Relaxed structures from a DFT study of an adlayer of OH on Co/Si-terminated CoSi2(110)

They can include metastable forms and reference structures, such as a clean host or a free molecule. Learned potentials proposed many of the starting structures, and made any amorphous part.

A slab (Co30HOSi60), relaxed in rev-vdW-DF2 with the first 54 atoms held:
92
Lattice="11.3475 0 0 -3.7825 10.6985 0 0 0 25" pbc="T T F"
Co 0 0 6
Si 6.935 0.446 6
Si 9.456 1.337 6
Co 5.043 1.783 6
Si 0.63 2.229 6
Si 3.152 3.12 6
Co -1.261 3.566 6
Si 5.674 4.012 6
Si 8.195 4.904 6
Co 3.783 5.349 6
Si -0.63 5.795 6
Si 1.891 6.687 6
Co -2.522 7.132 6
Si 4.413 7.578 6
Si 6.935 8.47 6
Co 2.522 8.915 6
Si -1.891 9.361 6
Si 0.63 10.253 6
Si 1.261 0.446 7.891
Co 8.195 0.892 7.891
Si 3.783 1.337 7.891
Si 6.304 2.229 7.891
Co 1.891 2.675 7.891
Si 8.826 3.12 7.891
Si 0 4.012 7.891
Co 6.935 4.458 7.891
Si 2.522 4.904 7.891
Si 5.043 5.795 7.891
Co 0.63 6.241 7.891
Si 7.565 6.687 7.891
Si -1.261 7.578 7.891
Co 5.674 8.024 7.891
Si 1.261 8.47 7.891
Si 3.782 9.361 7.891
Co -0.63 9.807 7.891
Si 6.304 10.253 7.891
Co 0 0 9.783
Si 6.935 0.446 9.783
Si 9.456 1.337 9.783
Co 5.043 1.783 9.783
Si 0.63 2.229 9.783
Si 3.152 3.12 9.783
Co -1.261 3.566 9.783
Si 5.674 4.012 9.783
Si 8.195 4.904 9.783
Co 3.783 5.349 9.783
Si -0.63 5.795 9.783
Si 1.891 6.687 9.783
Co -2.522 7.132 9.783
Si 4.413 7.578 9.783
Si 6.935 8.47 9.783
Co 2.522 8.915 9.783
Si -1.891 9.361 9.783
Si 0.63 10.253 9.783
Co 8.214 0.915 11.635
Co 6.929 4.462 11.618
Co 0.636 6.244 11.619
Co 5.668 8.019 11.614
Si 1.273 0.404 11.656
Si 3.791 1.331 11.68
Si 6.309 2.23 11.682
Si 8.848 3.151 11.734
Si -0.037 4.029 11.709
Si 2.528 4.928 11.699
Si 5.033 5.792 11.7
Si 7.572 6.693 11.696
Si -1.276 7.572 11.691
Si 1.295 8.463 11.707
Si 3.782 9.373 11.689
Co -0.612 9.792 11.662
Si 6.293 10.247 11.672
Co 1.853 2.674 11.764
Si 3.295 3.159 13.447
Co 5.084 1.778 13.547
Si 0.582 2.122 13.539
Si 8.133 4.896 13.532
Si -0.597 5.913 13.528
Si 4.47 7.602 13.539
Si 6.908 8.44 13.542
Si -1.945 9.361 13.514
Si 0.681 10.262 13.5
Co 7.53 10.678 13.515
Si 6.994 0.445 13.554
Si 9.429 1.351 13.576
Si 5.723 4.038 13.565
Co 3.792 5.376 13.58
Si 1.859 6.667 13.568
Co 8.819 7.125 13.574
Co 2.556 8.904 13.572
Co -1.295 3.687 13.651
O 0.287 3.117 14.928
H 0.912 3.865 15.054

A slab (Co30HOSi60), relaxed in rev-vdW-DF2 with the first 54 atoms held:
92
Lattice="11.3475 0 0 -3.7825 10.6985 0 0 0 25" pbc="T T F"
Co 0 0 6
Si 6.935 0.446 6
Si 9.456 1.337 6
Co 5.043 1.783 6
Si 0.63 2.229 6
Si 3.152 3.12 6
Co -1.261 3.566 6
Si 5.674 4.012 6
Si 8.195 4.904 6
Co 3.783 5.349 6
Si -0.63 5.795 6
Si 1.891 6.687 6
Co -2.522 7.132 6
Si 4.413 7.578 6
Si 6.935 8.47 6
Co 2.522 8.915 6
Si -1.891 9.361 6
Si 0.63 10.253 6
Si 1.261 0.446 7.891
Co 8.195 0.892 7.891
Si 3.783 1.337 7.891
Si 6.304 2.229 7.891
Co 1.891 2.675 7.891
Si 8.826 3.12 7.891
Si 0 4.012 7.891
Co 6.935 4.458 7.891
Si 2.522 4.904 7.891
Si 5.043 5.795 7.891
Co 0.63 6.241 7.891
Si 7.565 6.687 7.891
Si -1.261 7.578 7.891
Co 5.674 8.024 7.891
Si 1.261 8.47 7.891
Si 3.782 9.361 7.891
Co -0.63 9.807 7.891
Si 6.304 10.253 7.891
Co 0 0 9.783
Si 6.935 0.446 9.783
Si 9.456 1.337 9.783
Co 5.043 1.783 9.783
Si 0.63 2.229 9.783
Si 3.152 3.12 9.783
Co -1.261 3.566 9.783
Si 5.674 4.012 9.783
Si 8.195 4.904 9.783
Co 3.783 5.349 9.783
Si -0.63 5.795 9.783
Si 1.891 6.687 9.783
Co -2.522 7.132 9.783
Si 4.413 7.578 9.783
Si 6.935 8.47 9.783
Co 2.522 8.915 9.783
Si -1.891 9.361 9.783
Si 0.63 10.253 9.783
Co 8.195 0.895 11.626
Co 1.888 2.682 11.647
Co 6.934 4.454 11.626
Co 0.631 6.239 11.645
Co 5.677 8.015 11.622
Si 1.251 0.458 11.702
Si 3.781 1.35 11.7
Si 6.308 2.223 11.68
Si 8.837 3.123 11.698
Si -0.013 4.01 11.705
Si 2.532 4.91 11.705
Si 5.032 5.789 11.699
Si 7.564 6.686 11.681
Si -1.262 7.573 11.701
Si 1.268 8.464 11.704
Si 3.788 9.366 11.682
Co -0.634 9.818 11.68
Si 6.302 10.242 11.682
Si 9.414 1.333 13.545
Co 5.083 1.802 13.537
Si 0.62 2.213 13.531
Si 3.171 3.112 13.532
Si 5.7 4.034 13.543
Si 8.166 4.876 13.543
Si -0.647 5.806 13.533
Si 1.897 6.7 13.534
Co 8.787 7.104 13.543
Si 4.465 7.581 13.547
Co 2.573 8.917 13.545
Si -1.952 9.325 13.499
Si 0.702 10.26 13.499
Co 7.519 10.689 13.54
Si 6.976 0.459 13.587
Co 10.079 3.562 13.577
Co 3.788 5.354 13.576
Si 6.893 8.448 13.589
O -0.625 9.792 14.739
H -0.398 9.148 15.443

A slab (Co30HOSi60), relaxed in rev-vdW-DF2 with the first 54 atoms held:
92
Lattice="11.3475 0 0 -3.7825 10.6985 0 0 0 25" pbc="T T F"
Co 0 0 6
Si 6.935 0.446 6
Si 9.456 1.337 6
Co 5.043 1.783 6
Si 0.63 2.229 6
Si 3.152 3.12 6
Co -1.261 3.566 6
Si 5.674 4.012 6
Si 8.195 4.904 6
Co 3.783 5.349 6
Si -0.63 5.795 6
Si 1.891 6.687 6
Co -2.522 7.132 6
Si 4.413 7.578 6
Si 6.935 8.47 6
Co 2.522 8.915 6
Si -1.891 9.361 6
Si 0.63 10.253 6
Si 1.261 0.446 7.891
Co 8.195 0.892 7.891
Si 3.783 1.337 7.891
Si 6.304 2.229 7.891
Co 1.891 2.675 7.891
Si 8.826 3.12 7.891
Si 0 4.012 7.891
Co 6.935 4.458 7.891
Si 2.522 4.904 7.891
Si 5.043 5.795 7.891
Co 0.63 6.241 7.891
Si 7.565 6.687 7.891
Si -1.261 7.578 7.891
Co 5.674 8.024 7.891
Si 1.261 8.47 7.891
Si 3.782 9.361 7.891
Co -0.63 9.807 7.891
Si 6.304 10.253 7.891
Co 0 0 9.783
Si 6.935 0.446 9.783
Si 9.456 1.337 9.783
Co 5.043 1.783 9.783
Si 0.63 2.229 9.783
Si 3.152 3.12 9.783
Co -1.261 3.566 9.783
Si 5.674 4.012 9.783
Si 8.195 4.904 9.783
Co 3.783 5.349 9.783
Si -0.63 5.795 9.783
Si 1.891 6.687 9.783
Co -2.522 7.132 9.783
Si 4.413 7.578 9.783
Si 6.935 8.47 9.783
Co 2.522 8.915 9.783
Si -1.891 9.361 9.783
Si 0.63 10.253 9.783
Co 1.861 2.686 11.625
Co 6.931 4.45 11.617
Co 0.637 6.239 11.62
Co -0.619 9.803 11.612
Si 1.278 0.454 11.668
Si 3.765 1.348 11.682
Si 6.277 2.241 11.701
Si 8.845 3.149 11.716
Si -0.038 4.019 11.731
Si 2.531 4.901 11.694
Si 5.028 5.769 11.706
Si 7.581 6.686 11.692
Si -1.264 7.571 11.695
Co 5.669 8.003 11.663
Si 1.268 8.464 11.691
Si 3.777 9.354 11.687
Si 6.322 10.211 11.658
Co 8.219 0.913 11.772
Co 0.05 0.004 13.509
Si 6.788 0.4 13.451
Si 9.582 1.295 13.516
Si 8.1 4.953 13.526
Si -0.566 5.824 13.538
Si 1.862 6.641 13.55
Si 4.373 7.559 13.505
Si 6.99 8.5 13.51
Si -1.851 9.348 13.533
Co 4.983 1.797 13.557
Si 0.661 2.262 13.587
Si 3.063 3.105 13.558
Co -1.296 3.678 13.642
Si 5.707 4.019 13.558
Co 3.777 5.319 13.575
Co -2.505 7.117 13.573
Co 2.497 8.888 13.564
Si 0.575 10.237 13.558
O 9.105 2.213 14.913
H 9.668 2.033 15.692

A slab (Co30HOSi60), relaxed in rev-vdW-DF2 with the first 54 atoms held:
92
Lattice="11.3475 0 0 -3.7825 10.6985 0 0 0 25" pbc="T T F"
Co 0 0 6
Si 6.935 0.446 6
Si 9.456 1.337 6
Co 5.043 1.783 6
Si 0.63 2.229 6
Si 3.152 3.12 6
Co -1.261 3.566 6
Si 5.674 4.012 6
Si 8.195 4.904 6
Co 3.783 5.349 6
Si -0.63 5.795 6
Si 1.891 6.687 6
Co -2.522 7.132 6
Si 4.413 7.578 6
Si 6.935 8.47 6
Co 2.522 8.915 6
Si -1.891 9.361 6
Si 0.63 10.253 6
Si 1.261 0.446 7.891
Co 8.195 0.892 7.891
Si 3.783 1.337 7.891
Si 6.304 2.229 7.891
Co 1.891 2.675 7.891
Si 8.826 3.12 7.891
Si 0 4.012 7.891
Co 6.935 4.458 7.891
Si 2.522 4.904 7.891
Si 5.043 5.795 7.891
Co 0.63 6.241 7.891
Si 7.565 6.687 7.891
Si -1.261 7.578 7.891
Co 5.674 8.024 7.891
Si 1.261 8.47 7.891
Si 3.782 9.361 7.891
Co -0.63 9.807 7.891
Si 6.304 10.253 7.891
Co 0 0 9.783
Si 6.935 0.446 9.783
Si 9.456 1.337 9.783
Co 5.043 1.783 9.783
Si 0.63 2.229 9.783
Si 3.152 3.12 9.783
Co -1.261 3.566 9.783
Si 5.674 4.012 9.783
Si 8.195 4.904 9.783
Co 3.783 5.349 9.783
Si -0.63 5.795 9.783
Si 1.891 6.687 9.783
Co -2.522 7.132 9.783
Si 4.413 7.578 9.783
Si 6.935 8.47 9.783
Co 2.522 8.915 9.783
Si -1.891 9.361 9.783
Si 0.63 10.253 9.783
Co 8.199 0.884 11.648
Co 1.891 2.671 11.626
Co 0.627 6.25 11.623
Co 5.673 8.025 11.645
Co -0.629 9.81 11.626
Si 1.25 0.442 11.698
Si 3.779 1.343 11.681
Si 6.305 2.218 11.699
Si 8.835 3.109 11.702
Si 0.003 4.023 11.683
Co 6.938 4.447 11.68
Si 2.516 4.899 11.683
Si 5.037 5.8 11.703
Si 7.566 6.691 11.701
Si -1.26 7.58 11.681
Si 1.272 8.476 11.699
Si 3.772 9.354 11.704
Si 6.317 10.254 11.704
Si 6.915 0.455 13.53
Si 9.468 1.353 13.53
Co 5.005 1.765 13.537
Si 0.669 2.233 13.544
Co -1.217 3.577 13.539
Si 5.602 4.005 13.501
Si 8.256 4.941 13.502
Co 3.733 5.349 13.545
Si 1.842 6.685 13.546
Co -2.485 7.16 13.542
Si 4.408 7.565 13.534
Si 6.949 8.458 13.533
Si -1.861 9.389 13.544
Si 0.605 10.232 13.543
Co 0.006 0.002 13.576
Si 3.11 3.108 13.585
Si -0.59 5.817 13.586
Co 2.518 8.912 13.576
O 6.926 4.479 14.742
H 6.696 5.131 15.436

A slab (Co30H4O4Si60), relaxed in rev-vdW-DF2 with the first 54 atoms held:
98
Lattice="11.3475 0 0 -3.7825 10.6985 0 0 0 25" pbc="T T F"
Co 0 0 6
Si 6.935 0.446 6
Si 9.456 1.337 6
Co 5.043 1.783 6
Si 0.63 2.229 6
Si 3.152 3.12 6
Co -1.261 3.566 6
Si 5.674 4.012 6
Si 8.195 4.904 6
Co 3.783 5.349 6
Si -0.63 5.795 6
Si 1.891 6.687 6
Co -2.522 7.132 6
Si 4.413 7.578 6
Si 6.935 8.47 6
Co 2.522 8.915 6
Si -1.891 9.361 6
Si 0.63 10.253 6
Si 1.261 0.446 7.891
Co 8.195 0.892 7.891
Si 3.783 1.337 7.891
Si 6.304 2.229 7.891
Co 1.891 2.675 7.891
Si 8.826 3.12 7.891
Si 0 4.012 7.891
Co 6.935 4.458 7.891
Si 2.522 4.904 7.891
Si 5.043 5.795 7.891
Co 0.63 6.241 7.891
Si 7.565 6.687 7.891
Si -1.261 7.578 7.891
Co 5.674 8.024 7.891
Si 1.261 8.47 7.891
Si 3.782 9.361 7.891
Co -0.63 9.807 7.891
Si 6.304 10.253 7.891
Co 0 0 9.783
Si 6.935 0.446 9.783
Si 9.456 1.337 9.783
Co 5.043 1.783 9.783
Si 0.63 2.229 9.783
Si 3.152 3.12 9.783
Co -1.261 3.566 9.783
Si 5.674 4.012 9.783
Si 8.195 4.904 9.783
Co 3.783 5.349 9.783
Si -0.63 5.795 9.783
Si 1.891 6.687 9.783
Co -2.522 7.132 9.783
Si 4.413 7.578 9.783
Si 6.935 8.47 9.783
Co 2.522 8.915 9.783
Si -1.891 9.361 9.783
Si 0.63 10.253 9.783
Si 1.286 0.4 11.65
Co 8.207 0.923 11.62
Co 6.923 4.426 11.621
Si 2.497 4.949 11.65
Si 5.068 5.749 11.649
Co 0.642 6.272 11.621
Co -0.642 9.775 11.62
Si 6.279 10.299 11.65
Si 3.802 1.315 11.688
Si 6.269 2.208 11.713
Si 8.86 3.141 11.713
Si -0.019 4.034 11.688
Si 7.584 6.665 11.688
Si -1.295 7.557 11.713
Si 1.296 8.491 11.713
Si 3.763 9.383 11.688
Co 1.891 2.675 11.78
Co 5.674 8.024 11.78
Co 0 0 13.501
Si 6.999 0.543 13.497
Si 0.539 2.168 13.483
Si 3.243 3.181 13.483
Si 8.131 4.808 13.496
Co 3.783 5.35 13.501
Si -0.566 5.891 13.497
Si 4.322 7.518 13.483
Si 7.026 8.53 13.483
Si 0.565 10.156 13.497
Si 9.447 1.33 13.581
Co 5.071 1.67 13.636
Co -1.289 3.679 13.635
Si 5.681 4.019 13.581
Si 1.883 6.68 13.581
Co 8.854 7.02 13.634
Co 2.494 9.029 13.636
Si -1.882 9.369 13.582
O 3.474 2.256 14.936
O 0.307 3.095 14.935
O 7.26 7.605 14.936
O 4.09 8.443 14.936
H 2.876 1.491 15.076
H 0.908 3.858 15.075
H 6.656 6.843 15.074
H 4.689 9.208 15.074

A slab (Co30H4O4Si60), relaxed in rev-vdW-DF2 with the first 54 atoms held:
98
Lattice="11.3475 0 0 -3.7825 10.6985 0 0 0 25" pbc="T T F"
Co 0 0 6
Si 6.935 0.446 6
Si 9.456 1.337 6
Co 5.043 1.783 6
Si 0.63 2.229 6
Si 3.152 3.12 6
Co -1.261 3.566 6
Si 5.674 4.012 6
Si 8.195 4.904 6
Co 3.783 5.349 6
Si -0.63 5.795 6
Si 1.891 6.687 6
Co -2.522 7.132 6
Si 4.413 7.578 6
Si 6.935 8.47 6
Co 2.522 8.915 6
Si -1.891 9.361 6
Si 0.63 10.253 6
Si 1.261 0.446 7.891
Co 8.195 0.892 7.891
Si 3.783 1.337 7.891
Si 6.304 2.229 7.891
Co 1.891 2.675 7.891
Si 8.826 3.12 7.891
Si 0 4.012 7.891
Co 6.935 4.458 7.891
Si 2.522 4.904 7.891
Si 5.043 5.795 7.891
Co 0.63 6.241 7.891
Si 7.565 6.687 7.891
Si -1.261 7.578 7.891
Co 5.674 8.024 7.891
Si 1.261 8.47 7.891
Si 3.782 9.361 7.891
Co -0.63 9.807 7.891
Si 6.304 10.253 7.891
Co 0 0 9.783
Si 6.935 0.446 9.783
Si 9.456 1.337 9.783
Co 5.043 1.783 9.783
Si 0.63 2.229 9.783
Si 3.152 3.12 9.783
Co -1.261 3.566 9.783
Si 5.674 4.012 9.783
Si 8.195 4.904 9.783
Co 3.783 5.349 9.783
Si -0.63 5.795 9.783
Si 1.891 6.687 9.783
Co -2.522 7.132 9.783
Si 4.413 7.578 9.783
Si 6.935 8.47 9.783
Co 2.522 8.915 9.783
Si -1.891 9.361 9.783
Si 0.63 10.253 9.783
Co 8.201 0.889 11.644
Co 1.921 2.684 11.633
Co 0.636 6.238 11.644
Co 5.704 8.033 11.633
Si 1.244 0.501 11.657
Si 3.792 1.328 11.699
Si 6.288 2.215 11.697
Si 8.824 3.12 11.675
Si 0.037 3.994 11.651
Co 6.899 4.431 11.744
Si 2.523 4.899 11.687
Si 5.026 5.85 11.657
Si 7.574 6.677 11.699
Si -1.277 7.564 11.697
Si 1.259 8.469 11.675
Si 3.82 9.343 11.651
Co -0.666 9.781 11.744
Si 6.306 10.248 11.687
Co -0.009 0.037 13.526
Si 6.921 0.419 13.452
Si 9.483 1.399 13.486
Co -1.215 3.579 13.492
Si 5.573 4.077 13.515
Si 8.287 4.92 13.48
Co 3.773 5.387 13.526
Si -0.644 5.769 13.452
Si 1.918 6.748 13.486
Co 2.567 8.929 13.492
Si -1.992 9.426 13.515
Si 0.722 10.269 13.48
Co 5.026 1.736 13.573
Si 0.662 2.24 13.576
Si 3.119 3.159 13.565
Co 8.809 7.085 13.574
Si 4.444 7.589 13.576
Si 6.902 8.508 13.565
O 8.083 1.076 14.73
O 0.519 6.425 14.73
O 6.031 3.109 14.932
O -1.533 8.459 14.932
H 7.712 1.899 15.138
H 0.149 7.248 15.138
H 5.44 3.307 15.685
H -2.124 8.657 15.685

A slab (Co30H4O4Si60), relaxed in rev-vdW-DF2 with the first 54 atoms held:
98
Lattice="11.3475 0 0 -3.7825 10.6985 0 0 0 25" pbc="T T F"
Co 0 0 6
Si 6.935 0.446 6
Si 9.456 1.337 6
Co 5.043 1.783 6
Si 0.63 2.229 6
Si 3.152 3.12 6
Co -1.261 3.566 6
Si 5.674 4.012 6
Si 8.195 4.904 6
Co 3.783 5.349 6
Si -0.63 5.795 6
Si 1.891 6.687 6
Co -2.522 7.132 6
Si 4.413 7.578 6
Si 6.935 8.47 6
Co 2.522 8.915 6
Si -1.891 9.361 6
Si 0.63 10.253 6
Si 1.261 0.446 7.891
Co 8.195 0.892 7.891
Si 3.783 1.337 7.891
Si 6.304 2.229 7.891
Co 1.891 2.675 7.891
Si 8.826 3.12 7.891
Si 0 4.012 7.891
Co 6.935 4.458 7.891
Si 2.522 4.904 7.891
Si 5.043 5.795 7.891
Co 0.63 6.241 7.891
Si 7.565 6.687 7.891
Si -1.261 7.578 7.891
Co 5.674 8.024 7.891
Si 1.261 8.47 7.891
Si 3.782 9.361 7.891
Co -0.63 9.807 7.891
Si 6.304 10.253 7.891
Co 0 0 9.783
Si 6.935 0.446 9.783
Si 9.456 1.337 9.783
Co 5.043 1.783 9.783
Si 0.63 2.229 9.783
Si 3.152 3.12 9.783
Co -1.261 3.566 9.783
Si 5.674 4.012 9.783
Si 8.195 4.904 9.783
Co 3.783 5.349 9.783
Si -0.63 5.795 9.783
Si 1.891 6.687 9.783
Co -2.522 7.132 9.783
Si 4.413 7.578 9.783
Si 6.935 8.47 9.783
Co 2.522 8.915 9.783
Si -1.891 9.361 9.783
Si 0.63 10.253 9.783
Co 8.171 0.882 11.614
Co 1.889 2.677 11.602
Co 6.959 4.457 11.612
Co 5.669 8.023 11.64
Si 1.211 0.473 11.698
Si 3.782 1.369 11.659
Si 6.302 2.229 11.679
Si 8.829 3.113 11.682
Si -0.003 3.981 11.668
Si 2.573 4.877 11.693
Si 5.042 5.766 11.712
Si 7.547 6.691 11.671
Si -1.261 7.543 11.666
Si 1.265 8.502 11.663
Si 3.778 9.346 11.698
Si 6.302 10.275 11.711
Co 0.651 6.233 11.786
Co -0.642 9.815 11.787
Si -2.066 9.352 13.433
Si 9.343 1.331 13.53
Co 5.063 1.789 13.542
Si 0.648 2.35 13.52
Si 3.141 2.989 13.514
Si 5.782 4.008 13.522
Si -0.761 5.744 13.482
Si 2.054 6.677 13.451
Co 8.715 7.184 13.516
Si 0.734 10.31 13.507
Co 11.258 0.143 13.631
Si 6.953 0.455 13.558
Co 10.068 3.553 13.551
Si 8.169 4.887 13.567
Co 3.868 5.196 13.632
Si 4.465 7.543 13.558
Si 6.856 8.515 13.572
Co 2.59 8.842 13.57
O 2.236 5.774 14.915
O -0.757 6.803 14.886
O 0.948 9.296 14.895
O -2.235 10.199 14.931
H 1.641 4.999 15.018
H 0.346 8.521 14.998
H 2.151 0.262 15.073
H -1.076 6.385 15.71

A slab (Co30H4O4Si60), relaxed in rev-vdW-DF2 with the first 54 atoms held:
98
Lattice="11.3475 0 0 -3.7825 10.6985 0 0 0 25" pbc="T T F"
Co 0 0 6
Si 6.935 0.446 6
Si 9.456 1.337 6
Co 5.043 1.783 6
Si 0.63 2.229 6
Si 3.152 3.12 6
Co -1.261 3.566 6
Si 5.674 4.012 6
Si 8.195 4.904 6
Co 3.783 5.349 6
Si -0.63 5.795 6
Si 1.891 6.687 6
Co -2.522 7.132 6
Si 4.413 7.578 6
Si 6.935 8.47 6
Co 2.522 8.915 6
Si -1.891 9.361 6
Si 0.63 10.253 6
Si 1.261 0.446 7.891
Co 8.195 0.892 7.891
Si 3.783 1.337 7.891
Si 6.304 2.229 7.891
Co 1.891 2.675 7.891
Si 8.826 3.12 7.891
Si 0 4.012 7.891
Co 6.935 4.458 7.891
Si 2.522 4.904 7.891
Si 5.043 5.795 7.891
Co 0.63 6.241 7.891
Si 7.565 6.687 7.891
Si -1.261 7.578 7.891
Co 5.674 8.024 7.891
Si 1.261 8.47 7.891
Si 3.782 9.361 7.891
Co -0.63 9.807 7.891
Si 6.304 10.253 7.891
Co 0 0 9.783
Si 6.935 0.446 9.783
Si 9.456 1.337 9.783
Co 5.043 1.783 9.783
Si 0.63 2.229 9.783
Si 3.152 3.12 9.783
Co -1.261 3.566 9.783
Si 5.674 4.012 9.783
Si 8.195 4.904 9.783
Co 3.783 5.349 9.783
Si -0.63 5.795 9.783
Si 1.891 6.687 9.783
Co -2.522 7.132 9.783
Si 4.413 7.578 9.783
Si 6.935 8.47 9.783
Co 2.522 8.915 9.783
Si -1.891 9.361 9.783
Si 0.63 10.253 9.783
Co 8.175 0.892 11.603
Si 0.018 3.983 11.636
Co 6.939 4.446 11.63
Si 2.508 4.944 11.639
Si 5.087 5.761 11.633
Co -0.641 9.792 11.613
Si 1.27 0.44 11.665
Si 3.823 1.315 11.699
Si 6.268 2.228 11.716
Co 1.953 2.674 11.729
Si 8.813 3.109 11.653
Co 0.609 6.253 11.74
Si 7.592 6.687 11.721
Si -1.295 7.565 11.723
Si 1.278 8.491 11.706
Si 3.753 9.367 11.689
Si 6.291 10.302 11.656
Co 5.674 8.041 11.768
Si 0.509 2.232 13.434
Co 0.005 0.023 13.524
Si 6.971 0.534 13.485
Si 9.43 1.296 13.537
Si 3.189 3.223 13.524
Co 10.043 3.536 13.493
Si 8.176 4.837 13.535
Co 3.828 5.355 13.486
Si -0.667 5.684 13.518
Si 1.997 6.694 13.497
Si 4.372 7.523 13.486
Si 7.026 8.539 13.485
Si -1.891 9.442 13.539
Si 0.568 10.157 13.515
Co 5.063 1.682 13.639
Si 5.704 4.024 13.593
Co -2.505 7.139 13.637
Co 2.488 9.01 13.646
O 3.49 2.248 14.927
O 4.093 8.464 14.921
O -0.946 6.584 14.97
O 7.206 7.705 14.991
H 2.86 1.508 15.068
H 6.664 6.898 15.13
H -0.345 7.344 15.124
H 4.689 9.231 15.068

A slab (Co30H6O6Si60), relaxed in rev-vdW-DF2 with the first 54 atoms held:
102
Lattice="11.3475 0 0 -3.7825 10.6985 0 0 0 25" pbc="T T F"
Co 0 0 6
Si 6.935 0.446 6
Si 9.456 1.337 6
Co 5.043 1.783 6
Si 0.63 2.229 6
Si 3.152 3.12 6
Co -1.261 3.566 6
Si 5.674 4.012 6
Si 8.195 4.904 6
Co 3.783 5.349 6
Si -0.63 5.795 6
Si 1.891 6.687 6
Co -2.522 7.132 6
Si 4.413 7.578 6
Si 6.935 8.47 6
Co 2.522 8.915 6
Si -1.891 9.361 6
Si 0.63 10.253 6
Si 1.261 0.446 7.891
Co 8.195 0.892 7.891
Si 3.783 1.337 7.891
Si 6.304 2.229 7.891
Co 1.891 2.675 7.891
Si 8.826 3.12 7.891
Si 0 4.012 7.891
Co 6.935 4.458 7.891
Si 2.522 4.904 7.891
Si 5.043 5.795 7.891
Co 0.63 6.241 7.891
Si 7.565 6.687 7.891
Si -1.261 7.578 7.891
Co 5.674 8.024 7.891
Si 1.261 8.47 7.891
Si 3.782 9.361 7.891
Co -0.63 9.807 7.891
Si 6.304 10.253 7.891
Co 0 0 9.783
Si 6.935 0.446 9.783
Si 9.456 1.337 9.783
Co 5.043 1.783 9.783
Si 0.63 2.229 9.783
Si 3.152 3.12 9.783
Co -1.261 3.566 9.783
Si 5.674 4.012 9.783
Si 8.195 4.904 9.783
Co 3.783 5.349 9.783
Si -0.63 5.795 9.783
Si 1.891 6.687 9.783
Co -2.522 7.132 9.783
Si 4.413 7.578 9.783
Si 6.935 8.47 9.783
Co 2.522 8.915 9.783
Si -1.891 9.361 9.783
Si 0.63 10.253 9.783
Si 1.282 0.418 11.637
Co 8.195 0.909 11.604
Si 0.002 3.984 11.649
Co 6.931 4.439 11.634
Si 5.074 5.746 11.647
Co -0.634 9.793 11.62
Si 6.276 10.299 11.637
Si 3.825 1.303 11.686
Si 6.281 2.215 11.707
Si 8.835 3.127 11.684
Si 2.517 4.94 11.652
Si 7.572 6.686 11.695
Si -1.305 7.583 11.704
Si 1.271 8.518 11.678
Si 3.757 9.38 11.682
Co 1.915 2.677 11.766
Co 0.632 6.262 11.77
Co 5.649 8.025 11.761
Si 3.332 3.126 13.41
Si -0.762 5.784 13.435
Co 11.337 0.026 13.486
Si 7.027 0.538 13.501
Si 0.54 2.19 13.472
Si 8.171 4.84 13.515
Co 3.858 5.308 13.512
Si 1.983 6.741 13.482
Si 4.358 7.52 13.488
Si 6.994 8.56 13.457
Si -1.922 9.456 13.528
Si 0.575 10.143 13.518
Si 9.446 1.31 13.563
Co 5.105 1.65 13.636
Co 10.039 3.614 13.552
Si 5.741 3.992 13.595
Co 8.784 7.153 13.618
Co 2.504 9.002 13.625
O 3.471 2.315 14.931
O 0.328 3.165 14.886
O 1.993 5.663 14.884
O -0.938 6.611 14.944
O 4.105 8.453 14.948
H 0.914 3.951 14.998
O 7.202 7.696 14.953
H 2.847 1.573 15.086
H 6.639 6.903 15.088
H -0.389 7.417 15.059
H 4.704 9.217 15.098
H 2.302 6.078 15.713

A slab (Co30H6O6Si60), relaxed in rev-vdW-DF2 with the first 54 atoms held:
102
Lattice="11.3475 0 0 -3.7825 10.6985 0 0 0 25" pbc="T T F"
Co 0 0 6
Si 6.935 0.446 6
Si 9.456 1.337 6
Co 5.043 1.783 6
Si 0.63 2.229 6
Si 3.152 3.12 6
Co -1.261 3.566 6
Si 5.674 4.012 6
Si 8.195 4.904 6
Co 3.783 5.349 6
Si -0.63 5.795 6
Si 1.891 6.687 6
Co -2.522 7.132 6
Si 4.413 7.578 6
Si 6.935 8.47 6
Co 2.522 8.915 6
Si -1.891 9.361 6
Si 0.63 10.253 6
Si 1.261 0.446 7.891
Co 8.195 0.892 7.891
Si 3.783 1.337 7.891
Si 6.304 2.229 7.891
Co 1.891 2.675 7.891
Si 8.826 3.12 7.891
Si 0 4.012 7.891
Co 6.935 4.458 7.891
Si 2.522 4.904 7.891
Si 5.043 5.795 7.891
Co 0.63 6.241 7.891
Si 7.565 6.687 7.891
Si -1.261 7.578 7.891
Co 5.674 8.024 7.891
Si 1.261 8.47 7.891
Si 3.782 9.361 7.891
Co -0.63 9.807 7.891
Si 6.304 10.253 7.891
Co 0 0 9.783
Si 6.935 0.446 9.783
Si 9.456 1.337 9.783
Co 5.043 1.783 9.783
Si 0.63 2.229 9.783
Si 3.152 3.12 9.783
Co -1.261 3.566 9.783
Si 5.674 4.012 9.783
Si 8.195 4.904 9.783
Co 3.783 5.349 9.783
Si -0.63 5.795 9.783
Si 1.891 6.687 9.783
Co -2.522 7.132 9.783
Si 4.413 7.578 9.783
Si 6.935 8.47 9.783
Co 2.522 8.915 9.783
Si -1.891 9.361 9.783
Si 0.63 10.253 9.783
Si 1.297 0.406 11.638
Si 2.5 4.937 11.638
Si 5.06 5.824 11.639
Co 0.604 6.24 11.647
Si 3.81 9.334 11.637
Co -0.634 9.786 11.63
Si 6.292 10.303 11.646
Co 8.171 0.912 11.733
Si 3.792 1.323 11.697
Si 6.264 2.21 11.725
Si 8.843 3.132 11.694
Si -0.003 4.009 11.654
Co 6.921 4.448 11.666
Si 7.58 6.666 11.665
Si -1.307 7.581 11.72
Co 5.737 8.037 11.719
Si 1.249 8.467 11.663
Co 1.903 2.689 11.761
Si -0.699 5.837 13.441
Si 1.941 6.701 13.444
Co 0.049 0 13.503
Si 6.871 0.37 13.486
Si 9.572 1.344 13.492
Si 0.606 2.153 13.486
Si 3.203 3.216 13.514
Si 5.597 4.002 13.465
Si 8.232 4.807 13.491
Co 3.802 5.371 13.475
Si 4.325 7.572 13.484
Si 6.939 8.587 13.537
Co 2.523 8.908 13.495
Co 4.983 1.73 13.602
Co -1.239 3.627 13.577
Co 8.778 7.026 13.602
Si -1.871 9.344 13.593
Si 0.609 10.129 13.551
O 6.941 4.206 14.744
O 0.605 6.222 14.734
O 6.681 1.358 14.947
O 0.305 3.135 14.905
O 7.26 7.566 14.917
H 2.831 1.475 15.044
O 3.421 2.258 14.958
H 0.892 3.906 15.057
H 6.592 6.864 15.071
H 7.155 3.329 15.158
H 0.374 6.913 15.392
H 6.393 0.809 15.704
